Relaxed surfaces of MgLi6F8 (Fm-3m)

Miller indices refer to the conventional cell with roughly a = 8.0 Å. A slab's termination, or an adsorbate's site, needn't be the most stable one. Unless it was free, the lattice is the bulk crystal's, which may come from another functional.

A (100) slab (24 F, 18 Li and 3 Mg atoms), relaxed in r2SCAN with the first 15 atoms held:
45
Lattice="5.7447 0 0 0 5.7447 0 0 0 24.5728" pbc="T T F"
F 2.872 2.872 11.222
F 2.872 0 11.32
Li 1.436 1.436 11.32
Li 4.309 1.436 11.32
F 0 2.872 11.32
Li 1.436 4.309 11.32
Li 4.309 4.309 11.32
F 0 0 11.417
Mg 0 0 13.351
Li 2.872 0 13.351
F 1.367 1.367 13.351
F 4.378 1.367 13.351
Li 0 2.872 13.351
F 1.367 4.378 13.351
F 4.378 4.378 13.351
F 0 0 7.027
F 2.872 0 7.347
F 0 2.872 7.347
F 2.872 2.872 7.305
Li 1.342 1.342 7.354
Li 4.402 1.342 7.354
Li 1.342 4.402 7.354
Li 4.402 4.402 7.354
Li 2.872 0 9.31
F 1.502 1.502 9.307
F 4.243 1.502 9.307
Li 0 2.872 9.31
Mg 2.872 2.872 9.259
F 1.502 4.243 9.307
F 4.243 4.243 9.307
F 0 0 15.288
F 2.872 0 15.379
Li 1.438 1.438 15.386
Li 4.307 1.438 15.386
F 0 2.872 15.379
Li 1.438 4.307 15.386
Li 4.307 4.307 15.386
F 2.872 2.872 15.455
Li 2.872 0 17.349
Li 0 2.872 17.349
F 1.529 1.529 17.427
F 4.216 1.529 17.427
Mg 2.872 2.872 17.385
F 1.529 4.216 17.427
F 4.216 4.216 17.427

A (110) slab (64 F, 48 Li and 8 Mg atoms), relaxed in r2SCAN:
120
Lattice="5.7447 0 0 0 16.2485 0 0 0 25.8094" pbc="T T F"
F 3.808 3.824 6.984
F 1.912 11.948 6.988
Li 3.947 2.05 7.282
F 0.911 3.665 7.272
Li 1.775 10.174 7.286
F 4.808 11.793 7.267
Li 5.261 4.787 7.41
Li 0.458 12.914 7.405
F 5.24 0.877 7.518
Li 0.969 1.859 7.527
F 0.48 9.003 7.52
Li 4.753 9.988 7.522
F 2.39 6.07 8.341
F 3.333 14.195 8.341
Mg 2.477 4.142 8.381
Mg 3.245 12.267 8.382
F 2.549 2.031 8.471
Li 0.957 7.35 8.51
F 3.175 10.155 8.471
Li 4.765 15.475 8.508
F 5.316 6.072 8.681
F 0.407 14.198 8.678
Li 3.668 6.644 9.53
Li 2.056 14.765 9.531
F 4.014 3.926 9.759
F 1.715 12.054 9.761
F 1.389 3.91 9.993
F 4.338 12.033 9.991
F 1.431 0.148 10.124
F 4.257 0.149 10.067
F 1.475 8.273 10.066
F 4.302 8.272 10.123
Li 4.147 2.065 10.2
Li 5.611 4.893 10.195
Li 1.585 10.19 10.2
Li 0.113 13.019 10.192
Li 1.504 2.044 10.253
Li 4.228 10.168 10.251
F 5.682 1.959 11.383
Li 2.799 4.199 11.367
F 2.962 6.139 11.431
Mg 0.036 8.096 11.355
F 0.05 10.084 11.382
Li 2.933 12.324 11.369
F 2.772 14.263 11.433
Mg 5.697 16.221 11.356
F 2.846 2.073 11.547
F 0.015 6.169 11.5
F 2.887 10.197 11.547
F 5.72 14.293 11.5
Li 2.889 8.111 11.57
Li 2.845 16.234 11.57
Li 1.47 6.107 12.748
F 1.302 0.047 12.796
F 4.357 0.019 12.788
Li 4.342 6.112 12.813
F 1.376 8.143 12.787
F 4.431 8.171 12.795
Li 1.391 14.236 12.814
Li 4.264 14.232 12.75
Li 4.308 2.043 12.94
F 4.268 4.082 12.931
Li 1.426 10.167 12.941
F 1.465 12.207 12.932
Li 1.436 2.032 12.963
F 1.52 4.11 12.951
Li 4.297 10.156 12.962
F 4.213 12.234 12.951
Li 0.021 0.05 14.346
F 0.009 2.06 14.291
Mg 2.905 4.112 14.308
F 0.039 6.126 14.261
F 2.945 6.066 14.268
Li 5.711 8.174 14.346
F 5.723 10.184 14.291
Mg 2.829 12.235 14.308
F 2.788 14.19 14.273
F 5.693 14.25 14.262
F 2.873 2.178 14.352
Li 0.038 4.068 14.368
F 2.86 10.302 14.351
Li 5.696 12.191 14.368
Li 1.487 6.297 15.434
Li 4.249 14.417 15.44
Li 4.471 6.167 15.614
Li 1.264 14.293 15.61
F 4.259 4.207 15.696
F 1.564 4.307 15.704
F 1.474 12.329 15.697
F 4.17 12.43 15.703
Li 1.534 1.832 15.841
Li 4.195 9.953 15.841
Li 4.366 1.94 15.858
F 4.398 8.025 15.859
F 1.248 8.054 15.888
Li 1.363 10.066 15.86
F 1.332 16.15 15.861
F 4.481 16.179 15.886
F 0.073 1.958 17.057
F 2.932 2.124 17.103
Li 2.874 3.905 17.064
F 5.656 10.081 17.057
F 2.799 10.247 17.103
Li 2.862 12.028 17.063
Mg 0.055 0.095 17.378
F 5.577 6.151 17.387
Mg 5.67 8.218 17.378
F 0.146 14.277 17.384
Li 2.95 0.805 18.294
F 2.8 5.22 18.284
Li 2.774 8.928 18.294
F 2.932 13.346 18.281
Li 1.321 6.125 18.43
Li 4.41 14.25 18.441
Li 1.559 14.378 18.543
Li 4.172 6.252 18.555
F 1.355 7.895 18.677
F 4.251 8.013 18.715
F 4.37 16.021 18.677
F 1.474 16.138 18.714

A (210) slab (48 F, 36 Li and 6 Mg atoms), relaxed in r2SCAN with the first 30 atoms held:
90
Lattice="8.1242 0 0 -4.0621 9.0832 0 0 0 24.4424" pbc="T T F"
F 4.062 0.952 10.793
Li 2.031 0.908 10.881
Li 6.093 0.908 10.881
F -1.934 5.45 10.881
Mg 0 5.45 10.881
F 1.934 5.45 10.881
F 0 0.865 10.968
F 0 7.179 11.745
Li 0 2.725 11.789
F 2.031 2.725 11.789
Li 4.062 2.725 11.789
F 6.093 2.725 11.789
Li -2.031 7.267 11.789
Li 2.031 7.267 11.789
F 4.062 7.354 11.832
F 0 4.585 12.61
Mg 0 0 12.697
F 1.934 0 12.697
F 6.191 0 12.697
Li -2.031 4.542 12.697
Li 2.031 4.542 12.697
F 4.062 4.498 12.784
F 0 1.729 13.562
Li 2.031 1.817 13.605
Li 6.093 1.817 13.605
F 4.062 1.904 13.649
F -2.031 6.358 13.605
Li 0 6.358 13.605
F 2.031 6.358 13.605
Li 4.062 6.358 13.605
F 0 3.126 7.048
F -2.221 7.401 7.171
F 2.221 7.401 7.171
Mg 4.062 7.445 7.282
F 4.062 2.872 7.351
Li 1.755 2.903 7.467
Li 6.37 2.903 7.467
Li 0 4.555 8.191
Li -1.953 8.97 8.246
Li 1.953 8.97 8.246
F 4.062 9.059 8.206
F 4.062 0.005 8.286
F 2.032 4.53 8.306
F 6.092 4.53 8.306
Li 4.062 4.482 8.384
F 4.062 6.336 8.823
Li -1.996 6.333 8.919
Li 1.996 6.333 8.919
F 2.122 1.765 8.979
Mg 4.062 1.801 8.962
F 6.003 1.765 8.979
F 0 6.303 9.122
F 4.062 3.483 9.985
F 0 3.7 10.049
Li 2.048 3.667 10.043
Li 6.077 3.667 10.043
F -2.044 8.146 9.989
F 2.044 8.146 9.989
Li 0 8.192 10.026
Li 4.062 8.209 9.989
F 4.062 8.202 14.422
F 2.127 3.625 14.466
Mg 4.062 3.626 14.51
F 5.997 3.625 14.466
Li -2.018 8.175 14.46
Li 2.018 8.175 14.46
F 0 8.147 14.575
F 4.062 5.351 15.413
F 2.032 0.915 15.458
Li 4.062 0.941 15.513
F 6.093 0.915 15.458
Li 0 0.955 15.555
Li -2.074 5.506 15.556
Li 2.074 5.506 15.556
F 0 5.582 15.613
Li 1.852 2.793 16.169
Li 6.272 2.793 16.169
F 4.062 2.735 16.25
F -1.906 7.282 16.308
F 1.906 7.282 16.308
Mg 0 7.366 16.319
F 0 2.644 16.369
Li 0 4.302 16.987
F 2.032 4.407 17.133
Li 4.062 4.413 17.136
F 6.092 4.407 17.133
Li -2.327 8.901 17.054
Li 2.327 8.901 17.054
F 0 0.077 17.262
F 0 9 17.251

A (311) slab (40 F, 30 Li and 5 Mg atoms), relaxed in r2SCAN with the first 26 atoms held:
75
Lattice="5.7447 0 0 -2.8724 9.5265 0 0 0 26.4795" pbc="T T F"
Li 1.436 0.433 11.358
Li 4.309 0.433 11.358
Mg 0 5.196 11.358
Li 2.872 5.196 11.358
F -1.367 6.433 11.941
F 1.367 6.433 11.941
F 0 1.732 11.971
F 2.872 1.691 12.059
Li 1.436 3.031 12.583
Li 4.309 3.031 12.583
Li 0 7.794 12.583
F 0 4.372 13.107
F 2.872 4.33 13.196
F -1.367 9.156 13.225
F 1.367 9.156 13.225
Li 0 0.866 13.808
Mg 2.872 0.866 13.808
Li -1.436 5.629 13.808
Li 1.436 5.629 13.808
F 1.505 2.103 14.391
F 4.24 2.103 14.391
F 0 6.928 14.42
F 2.872 6.887 14.509
Li 2.872 3.464 15.033
Li -1.436 8.227 15.033
Li 1.436 8.227 15.033
F 0 1.277 7.132
Li 1.343 2.419 7.855
Li 4.402 2.419 7.855
Li 2.872 7.135 7.932
F 2.872 3.554 7.971
F -1.511 8.289 8.243
F 1.511 8.289 8.243
F 0 3.609 8.389
Mg 0 0.098 8.679
Li 1.484 4.654 8.998
Li 4.261 4.654 8.998
Li 0 9.343 8.952
F 1.415 1.253 9.372
F 4.33 1.253 9.372
F 2.872 6.006 9.365
F 0 6.041 9.578
Li 0 2.577 10.257
Li -1.442 7.409 10.255
Li 1.442 7.409 10.255
F 2.872 8.74 10.489
F 1.378 3.962 10.728
F 4.367 3.962 10.728
F 0 8.645 10.691
F 0 0.004 15.518
F 0 9.514 15.503
F 1.506 4.823 15.559
F 4.238 4.823 15.559
Mg 2.872 6.015 16.248
Li 0 6.016 16.305
Li 1.414 1.244 16.362
Li 4.331 1.244 16.362
F 2.872 2.528 16.798
F -1.492 7.237 16.812
F 1.492 7.237 16.812
F 0 2.537 16.993
Li 1.433 3.769 17.668
Li 4.312 3.769 17.668
Li 2.872 8.584 17.817
F 2.872 5.082 17.946
F 1.326 0.44 18.122
F 4.418 0.44 18.122
F 0 5.309 18.111
Li -1.529 6.351 18.639
Li 1.529 6.351 18.639
Li 2.872 1.644 18.706
Mg 0 1.699 18.789
F 2.872 7.394 19.224
F 1.464 2.778 19.259
F 4.281 2.778 19.259
